Relaxed structures: Fm-3m Th(100) on Pm-3n Nb3Ge(100)

2 cells of Th(100) on 1 of Nb3Ge(100), with [010] along [010]; the film is strained by +2.2% and +2.2% in the plane and −1.8% along its normal. The learned potential PET-MAD placed the film on the substrate, for up to three pairs of terminations. DFT then relaxed up to 6 Å on each side of the interface, with the rest of the substrate held and the rest of the film rigid, and the same atoms of each slab alone.

The interface (Ge5Nb15Th10), relaxed in r2SCAN+rVV10:
30
Lattice="5.1336 0 0 0 5.1336 0 0 0 35.84" pbc="T T F"
Nb 3.904 0.002 6.811
Ge 2.569 2.573 6.796
Nb 1.235 5.131 6.808
Nb 0.003 2.568 7.789
Nb 2.567 1.281 9.226
Nb 2.567 3.854 9.228
Ge 0 5.132 9.293
Nb 5.133 2.565 10.478
Nb 1.283 0 11.783
Nb 3.85 0 11.783
Ge 2.567 2.567 11.783
Nb 0.001 2.566 13.056
Nb 2.568 1.276 14.346
Nb 2.568 3.856 14.348
Ge 0.001 5.133 14.35
Nb 0.002 2.566 15.644
Ge 2.57 2.562 16.806
Nb 1.262 5.129 16.924
Nb 3.877 5.13 16.926
Nb 0.007 2.562 18.179
Th 2.578 2.588 19.873
Th 0.008 0.007 19.994
Th 0.017 2.57 22.325
Th 2.584 0.004 22.437
Th 0.024 0 24.852
Th 2.591 2.567 24.852
Th 2.59 0.004 27.088
Th 0.023 2.571 27.088
Th 0.02 0.007 29.315
Th 2.587 2.574 29.315

The strained slab of Fm-3m Th(100) alone (Th10), relaxed in r2SCAN+rVV10:
10
Lattice="5.1336 0 0 0 5.1336 0 0 0 22.4" pbc="T T F"
Th 2.626 2.545 6.435
Th 0.06 5.112 6.435
Th 0.061 2.545 8.778
Th 2.628 5.111 8.778
Th 2.628 2.542 11.212
Th 0.061 5.109 11.212
Th 0.06 2.547 13.449
Th 2.627 5.114 13.449
Th 2.624 2.549 15.675
Th 0.057 5.116 15.675

The interface (Ge5Nb15Th10), relaxed in r2SCAN+rVV10:
30
Lattice="5.1336 0 0 0 5.1336 0 0 0 38.4" pbc="T T F"
Nb 5.125 2.557 7.65
Nb 2.564 1.328 8.919
Nb 2.565 3.801 8.909
Ge 5.128 5.129 8.863
Nb 0.004 2.564 10.046
Nb 1.292 5.132 11.395
Nb 3.844 5.132 11.397
Ge 2.57 2.565 11.484
Nb 0.003 2.566 12.684
Ge 0 0 13.983
Nb 2.567 1.283 13.983
Nb 2.567 3.85 13.983
Nb 0 2.567 15.303
Ge 2.567 2.566 16.491
Nb 1.273 5.133 16.552
Nb 3.861 5.133 16.552
Nb 0 2.564 17.951
Nb 2.568 1.323 19.005
Nb 2.568 3.81 19.003
Ge 0.001 5.131 19.088
Th 0.005 2.561 21.212
Th 2.574 5.127 21.688
Th 0.006 5.127 24.035
Th 2.573 2.558 24.059
Th 0.007 2.556 26.515
Th 2.574 5.123 26.515
Th 2.573 2.561 28.752
Th 0.006 5.128 28.752
Th 0.003 2.563 30.979
Th 2.57 5.13 30.979
